Relaxed point defects in La5RhGa2 (Pbam)

Each is one defect in a periodic cell, named by the atoms that it adds and removes. Nearby atoms may have rearranged, and its site needn't be the most stable one. Unless it was free, the lattice is the bulk crystal's, which may come from another functional.

One interstitial Se atom (Ga16La40Rh8Se, net moment 0.1 μB), relaxed in r2SCAN with the lattice free:
65
Lattice="-8.1301 -0.0817 9.2965 8.1681 -12.4427 0.1389 16.4682 -25.0115 18.9846" pbc="T T T"
Ga 0.626 -2.149 2.235
Ga 3.534 -8.235 2.277
La 3.833 -6.228 4.632
La -1.138 -3.673 4.627
Rh 4.774 -12.517 4.747
Rh 0.236 -6.176 4.653
La 7.947 -12.516 4.762
La 5.468 -9.837 4.764
La 2.714 -11.338 6.78
Ga 3.564 -8.263 7.044
Ga -3.268 -4.098 7.011
Ga 8.81 -14.542 7.143
La 9.709 -17.685 7.22
La 5.727 -13.341 7.443
La -5.23 -2.678 9.083
La 0.389 -12.576 9.229
La 1.25 -8.781 9.33
La -3.477 -6.207 9.319
Rh 3.619 -12.278 9.385
Rh -0.006 -6.291 9.364
La 7.181 -16.143 9.508
La 13.464 -22.317 9.591
La 5.537 -13.381 11.494
Ga -0.535 -10.498 11.602
Ga 4.594 -16.539 11.72
La -1.527 -7.418 11.685
Se 8.708 -14.676 11.799
Ga 11.655 -20.713 11.926
La 2.524 -11.423 11.855
La 9.719 -17.961 11.972
La 6.706 -16.111 14.014
La 2.943 -15.025 14.041
Rh 12.655 -25.09 14.155
La 16.224 -24.973 14.223
La 13.482 -22.477 14.196
Rh 8.123 -18.875 14.233
La 9.353 -21.262 14.251
La 20.206 -30.913 14.53
Ga 17.575 -29.27 15.198
La 10.765 -23.993 16.341
Ga 16.953 -27.135 16.439
La 6.637 -19.634 16.425
Ga 4.657 -16.61 16.441
Ga 7.684 -22.902 16.629
Ga 11.929 -20.977 16.565
La 13.777 -25.947 16.769
La 18.295 -31.036 17.38
La 15.339 -28.746 18.791
Rh 11.913 -24.871 18.93
La 4.251 -18.656 18.864
La 2.976 -15.093 18.891
La 21.737 -34.952 18.968
La 8.588 -24.94 18.96
La 9.447 -21.442 19.007
Rh 7.74 -19.045 19.019
La 14.025 -25.99 20.961
La 17.979 -30.342 21.105
Ga 7.685 -22.96 21.216
Ga 12.976 -29.063 21.326
La 11.121 -23.776 21.432
La 6.592 -19.722 21.401
La 17.599 -33.782 23.628
La 11.497 -27.357 23.587
La 15.003 -32.299 25.876
Ga 15.971 -35.445 25.995
